Relaxed structures: P2/c InTaO4(110) on F-43m SiC(110)

1 cell of InTaO4(110) on 3 of SiC(110), with [001] along [1-1-2]; the film is strained by +3.4% and −0.2% in the plane and −1.4% along its normal. The learned potential PET-MAD placed the film on the substrate, for up to three pairs of terminations. DFT then relaxed up to 6 Å on each side of the interface, with the rest of the substrate held and the rest of the film rigid, and the same atoms of each slab alone.

The interface (36 C, 10 In, 40 O, 36 Si and 10 Ta atoms), relaxed in r2SCAN+rVV10:
132
Lattice="3.0762 4.3503 0 -6.1523 4.3503 0 0 0 50.4" pbc="T T F"
C -0.002 1.129 6.909
C -3.079 5.479 6.909
C -0.002 5.479 6.909
Si -1.542 1.952 7.146
Si -4.618 6.303 7.146
Si -1.542 6.303 7.146
Si -0.001 0.003 8.378
C -4.616 3.291 8.416
C -1.54 3.291 8.416
C 1.536 3.291 8.416
Si -3.077 4.353 8.378
Si -0.001 4.353 8.378
C -0.002 1.084 9.96
Si -1.539 2.173 9.986
Si 1.537 2.173 9.986
C -3.078 5.435 9.96
C -0.002 5.435 9.96
Si -1.539 6.523 9.986
Si -0.001 0.002 11.501
C -4.616 3.267 11.505
C -1.54 3.267 11.505
C 1.536 3.267 11.505
Si -3.077 4.353 11.501
Si -0.001 4.353 11.501
C 0 1.088 13.039
Si -1.538 2.175 13.039
Si 1.538 2.175 13.039
C -3.076 5.438 13.039
C 0 5.438 13.039
Si -1.538 6.525 13.039
Si 0 0 14.577
C -4.614 3.263 14.577
C -1.538 3.263 14.577
C 1.538 3.263 14.577
Si -3.076 4.35 14.577
Si 0 4.35 14.577
C 0 1.088 16.116
Si -1.538 2.175 16.116
Si 1.538 2.175 16.116
C -3.076 5.438 16.116
C 0 5.438 16.116
Si -1.538 6.525 16.116
Si 0 0 17.654
C -4.614 3.263 17.654
C -1.538 3.263 17.654
C 1.538 3.263 17.654
Si -3.076 4.35 17.654
Si 0 4.35 17.654
C 0 1.085 19.191
Si -1.534 2.174 19.192
C -3.071 5.442 19.193
C -0.001 5.443 19.196
Si -4.613 6.523 19.187
Si -1.538 6.537 19.207
C 1.539 3.244 20.717
C -4.603 3.271 20.749
C -1.541 3.261 20.74
Si 0.004 4.335 20.71
Si -3.071 4.367 20.737
Si -3.078 8.688 20.724
C -0.014 1.084 22.261
Si -1.531 2.135 22.259
C -3.04 5.47 22.279
C -0.021 5.467 22.292
Si -4.62 6.499 22.289
Si -1.544 6.588 22.357
Si 0.045 4.118 23.529
C 1.53 3.242 23.747
Si -3.05 4.314 23.728
Si -3.136 8.605 23.718
C -1.536 3.247 23.789
C -4.611 3.384 23.813
O -0.089 0.702 25.265
O -2.958 4.971 25.273
In -1.311 2.433 25.822
Ta -4.579 4.371 26.051
O 0.264 3.559 26.587
O -1.422 7.028 26.672
O -4.257 5.414 27.595
O -2.042 1.736 27.666
Ta 0.716 4.158 28.256
In -2.392 6.303 28.337
O 2.613 3.84 28.367
O -1.422 4.445 28.511
O 0.069 2.603 29.321
O -3.925 3.201 29.377
Ta -2.079 2.858 29.497
In -5.194 5.033 29.54
O 0.797 5.297 30.052
O -3.349 5.992 30.234
O -1.758 3.549 31.232
O -5.861 4.248 31.385
In 0.092 4.503 31.921
Ta -2.976 6.673 31.956
O -1.123 6.345 32.126
O 1.044 2.613 32.157
O -1.486 1.362 32.984
O -3.655 5.091 32.953
Ta 0.368 1.032 33.155
In -2.701 3.202 33.19
O -2.904 7.807 33.726
O -0.851 4.157 33.878
O 0.735 1.702 34.892
O -3.368 2.402 35.044
Ta -0.483 4.827 35.615
In -3.567 7.007 35.58
O 1.371 4.499 35.785
O -2.615 5.117 35.816
O -1.162 3.245 36.612
O -5.145 3.866 36.643
In -0.208 1.356 36.849
Ta -3.291 3.536 36.814
O -0.411 5.96 37.385
O -4.51 6.661 37.537
O -2.917 4.241 38.533
O 2.183 4.895 38.692
In -1.087 5.184 39.231
Ta 1.96 3 39.271
O -0.168 3.29 39.496
O -2.334 7.034 39.454
O -4.868 5.756 40.248
O -2.689 2.028 40.258
In -3.886 3.898 40.433
Ta -0.839 1.678 40.488
O 1.963 4.11 41.082
O -2.134 4.948 41.18
O -0.5 2.205 42.217
O -4.214 3.136 42.325
In 1.035 3.414 42.842
Ta -1.835 5.879 42.771
O -3.529 6.471 43.428
O -0.404 4.853 43.5

The strained slab of P2/c InTaO4(110) alone (10 In, 40 O and 10 Ta atoms), relaxed in r2SCAN+rVV10:
60
Lattice="3.0762 4.3503 0 -6.1523 4.3503 0 0 0 32" pbc="T T F"
O 0.333 1.054 6.871
O -2.684 3.795 6.953
In -1.114 2.482 7.522
Ta -4.386 4.381 7.601
O -2.001 7.122 8.05
O 0.426 3.684 8.157
O -4.094 5.298 9.197
O -2.039 1.784 9.299
Ta 0.764 4.214 9.886
In -2.338 6.352 9.942
O 2.616 3.864 10.119
O -1.354 4.489 10.129
O 0.096 2.605 10.888
O -3.885 3.209 10.936
Ta -2.025 2.892 11.111
In -5.132 5.057 11.148
O 0.83 5.347 11.687
O -3.301 6.004 11.85
O -1.714 3.583 12.847
O -5.816 4.282 12.999
In 0.137 4.537 13.535
Ta -2.932 6.707 13.57
O -1.078 6.379 13.741
O 1.088 2.647 13.771
O -1.441 1.396 14.599
O -3.61 5.125 14.567
Ta 0.413 1.066 14.769
In -2.656 3.236 14.805
O -2.859 7.841 15.34
O -0.806 4.191 15.492
O 0.78 1.736 16.506
O -3.323 2.436 16.658
Ta -0.438 4.86 17.23
In -3.522 7.041 17.194
O 1.415 4.532 17.4
O -2.571 5.151 17.43
O -1.117 3.278 18.227
O -5.1 3.9 18.258
Ta -3.246 3.57 18.428
In -0.163 1.39 18.463
O -0.366 5.994 18.999
O -4.465 6.695 19.151
O -2.872 4.275 20.148
O 2.228 4.929 20.307
In -1.042 5.218 20.845
Ta 2.005 3.034 20.885
O -0.123 3.324 21.11
O -2.29 7.068 21.068
O -2.645 2.062 21.872
O -4.823 5.79 21.863
In -3.841 3.932 22.048
Ta -0.794 1.712 22.102
O 2.008 4.144 22.696
O -2.089 4.982 22.794
O -0.456 2.239 23.831
O -4.169 3.169 23.939
Ta -1.79 5.912 24.386
In 1.079 3.448 24.456
O -3.485 6.504 25.042
O -0.36 4.887 25.115
